Relaxed structures from a DFT study of HfNCl2 adsorbed on Hf/N-terminated HfN(100)

They can include metastable forms and reference structures, such as a clean host or a free molecule. Learned potentials proposed many of the starting structures, and made any amorphous part.

A slab (Cl2Hf41N41), relaxed in rev-vdW-DF2 with the first 40 atoms held:
84
Lattice="10.1277 0 0 0 10.1277 0 0 0 22.5" pbc="T T F"
N 0.01 0 6
Hf 5.074 0 6
N 3.048 1.013 6
Hf 8.112 1.013 6
Hf 1.023 2.026 6
N 6.087 2.026 6
Hf 4.061 3.038 6
N 9.125 3.038 6
N 2.035 4.051 6
Hf 7.099 4.051 6
Hf 0.01 5.064 6
N 5.074 5.064 6
Hf 3.048 6.077 6
N 8.112 6.077 6
N 1.023 7.089 6
Hf 6.087 7.089 6
N 4.061 8.102 6
Hf 9.125 8.102 6
Hf 2.035 9.115 6
N 7.099 9.115 6
Hf 0.01 0 8.265
N 5.074 0 8.265
Hf 3.048 1.013 8.265
N 8.112 1.013 8.265
N 1.023 2.026 8.265
Hf 6.087 2.026 8.265
N 4.061 3.038 8.265
Hf 9.125 3.038 8.265
Hf 2.035 4.051 8.265
N 7.099 4.051 8.265
N 0.01 5.064 8.265
Hf 5.074 5.064 8.265
N 3.048 6.077 8.265
Hf 8.112 6.077 8.265
Hf 1.023 7.089 8.265
N 6.087 7.089 8.265
Hf 4.061 8.102 8.265
N 9.125 8.102 8.265
N 2.035 9.115 8.265
Hf 7.099 9.115 8.265
Hf 5.056 0.012 10.524
Hf 8.134 1.027 10.52
Hf 4.021 3.032 10.524
Hf 7.116 4.038 10.526
Hf 0.026 5.026 10.524
Hf 3.032 6.054 10.507
Hf 6.087 7.089 10.508
Hf 9.132 8.105 10.522
Hf 2.036 9.139 10.521
N 0.016 0.009 10.567
N 3.048 1.016 10.557
N 6.078 2.027 10.559
N 9.128 3.037 10.558
N 2.037 4.056 10.579
N 5.074 5.058 10.563
N 8.119 6.072 10.561
N 1.023 7.085 10.561
N 4.058 8.092 10.556
N 7.096 9.121 10.553
Hf 1.032 2.039 10.652
Hf 6.088 2.019 12.696
Hf 5.101 5.068 12.701
Hf 8.111 6.093 12.703
Hf 1.016 7.101 12.701
Hf 4.065 8.093 12.695
Hf 7.085 9.109 12.701
Hf 10.096 10.049 12.737
Hf 3.103 0.957 12.803
N 8.1 0.991 12.804
N 4.09 3.042 12.773
Hf 9.046 3.047 12.803
N 7.074 4.06 12.818
N 10.12 5.085 12.772
N 3.065 6.104 12.799
N 6.082 7.089 12.843
N 2.035 9.094 12.806
N 5.098 10.114 12.82
N 1.018 2.018 12.947
N 9.116 8.085 12.857
Hf 2.076 4.132 13.009
N 1.934 3.855 14.991
Hf 1.103 2.187 15.061
Cl 3.096 0.737 15.475
Cl 8.873 2.899 15.477

A slab (Cl2Hf41N41, net moment 0.8 μB), relaxed in rev-vdW-DF2 with the first 40 atoms held:
84
Lattice="10.1277 0 0 0 10.1277 0 0 0 22.5" pbc="T T F"
N 0.01 0 6
Hf 5.074 0 6
N 3.048 1.013 6
Hf 8.112 1.013 6
Hf 1.023 2.026 6
N 6.087 2.026 6
Hf 4.061 3.038 6
N 9.125 3.038 6
N 2.035 4.051 6
Hf 7.099 4.051 6
Hf 0.01 5.064 6
N 5.074 5.064 6
Hf 3.048 6.077 6
N 8.112 6.077 6
N 1.023 7.089 6
Hf 6.087 7.089 6
N 4.061 8.102 6
Hf 9.125 8.102 6
Hf 2.035 9.115 6
N 7.099 9.115 6
Hf 0.01 0 8.265
N 5.074 0 8.265
Hf 3.048 1.013 8.265
N 8.112 1.013 8.265
N 1.023 2.026 8.265
Hf 6.087 2.026 8.265
N 4.061 3.038 8.265
Hf 9.125 3.038 8.265
Hf 2.035 4.051 8.265
N 7.099 4.051 8.265
N 0.01 5.064 8.265
Hf 5.074 5.064 8.265
N 3.048 6.077 8.265
Hf 8.112 6.077 8.265
Hf 1.023 7.089 8.265
N 6.087 7.089 8.265
Hf 4.061 8.102 8.265
N 9.125 8.102 8.265
N 2.035 9.115 8.265
Hf 7.099 9.115 8.265
Hf 8.077 1.002 10.524
Hf 1.034 2.011 10.523
Hf 4.069 3.01 10.521
Hf 7.083 4.035 10.527
Hf 0.01 5.062 10.505
Hf 3.064 6.097 10.508
Hf 6.061 7.127 10.527
Hf 9.106 8.117 10.52
Hf 2.075 9.113 10.517
N 3.054 1.005 10.574
N 6.08 2.018 10.567
N 9.123 3.033 10.554
N 2.04 4.056 10.565
N 5.073 5.067 10.562
N 8.103 6.075 10.561
N 1.019 7.091 10.56
N 4.06 8.105 10.591
N 7.098 9.115 10.552
N 0.013 10.126 10.564
Hf 5.075 10.117 10.636
Hf 0.006 0.002 12.702
Hf 9.137 3.039 12.701
Hf 2.023 4.055 12.703
Hf 5.077 5.047 12.701
Hf 8.112 6.058 12.698
Hf 0.989 7.081 12.696
N 8.121 1.026 12.794
Hf 2.981 1.054 12.797
Hf 6.121 2.112 12.816
N 4.042 3.054 12.789
N 7.112 4.085 12.823
N 0.009 5.06 12.841
N 3.027 6.044 12.805
N 6.088 7.065 12.778
N 9.15 8.086 12.807
N 1.994 9.104 12.752
Hf 7.175 9.092 12.803
N 1.006 2.027 12.851
N 5.102 10.125 12.914
Hf 3.994 8.019 13.072
N 4.022 8.423 15.006
Hf 4.998 10.05 15.028
Cl 6.033 2.325 15.442
Cl 7.322 9.113 15.405

A slab (Cl2Hf41N41), relaxed in rev-vdW-DF2 with the first 40 atoms held:
84
Lattice="10.1277 0 0 0 10.1277 0 0 0 22.5" pbc="T T F"
N 0.01 0 6
Hf 5.074 0 6
N 3.048 1.013 6
Hf 8.112 1.013 6
Hf 1.023 2.026 6
N 6.087 2.026 6
Hf 4.061 3.038 6
N 9.125 3.038 6
N 2.035 4.051 6
Hf 7.099 4.051 6
Hf 0.01 5.064 6
N 5.074 5.064 6
Hf 3.048 6.077 6
N 8.112 6.077 6
N 1.023 7.089 6
Hf 6.087 7.089 6
N 4.061 8.102 6
Hf 9.125 8.102 6
Hf 2.035 9.115 6
N 7.099 9.115 6
Hf 0.01 0 8.265
N 5.074 0 8.265
Hf 3.048 1.013 8.265
N 8.112 1.013 8.265
N 1.023 2.026 8.265
Hf 6.087 2.026 8.265
N 4.061 3.038 8.265
Hf 9.125 3.038 8.265
Hf 2.035 4.051 8.265
N 7.099 4.051 8.265
N 0.01 5.064 8.265
Hf 5.074 5.064 8.265
N 3.048 6.077 8.265
Hf 8.112 6.077 8.265
Hf 1.023 7.089 8.265
N 6.087 7.089 8.265
Hf 4.061 8.102 8.265
N 9.125 8.102 8.265
N 2.035 9.115 8.265
Hf 7.099 9.115 8.265
Hf 5.049 0.011 10.527
Hf 8.133 1.014 10.53
Hf 4.026 3.03 10.491
N 9.123 3.029 10.546
Hf 7.121 4.042 10.513
Hf 0.027 5.028 10.534
Hf 3.028 6.062 10.52
N 8.112 6.081 10.549
Hf 6.077 7.104 10.513
Hf 9.133 8.11 10.532
Hf 2.033 9.144 10.537
N 3.039 1.022 10.622
Hf 1.004 2.017 10.616
N 6.08 2.028 10.553
N 2.038 4.042 10.622
N 5.075 5.062 10.55
N 1.017 7.082 10.571
N 4.048 8.1 10.57
N 7.093 9.121 10.55
N 0.006 10.122 10.552
Hf 6.083 2.024 12.687
N 4.185 3.087 12.654
Hf 5.092 5.081 12.684
Hf 8.092 6.099 12.692
Hf 1.012 7.049 12.712
Hf 4.051 8.113 12.714
Hf 7.075 9.101 12.696
N 8.071 0.997 12.803
N 0.849 1.963 12.785
Hf 9.043 3.117 12.779
N 7.058 4.069 12.807
N 0.02 5.067 12.801
N 3.046 6.064 12.848
N 6.069 7.096 12.844
N 9.1 8.054 12.828
N 2.049 9.103 12.8
Hf 10.106 10.01 12.785
N 5.057 0.017 12.853
Hf 3.075 1.112 12.929
Hf 2.125 3.986 12.927
N 2.581 2.54 14.63
Hf 0.793 1.948 14.926
Cl 9.026 3.452 15.467
Cl 0.189 9.738 15.476
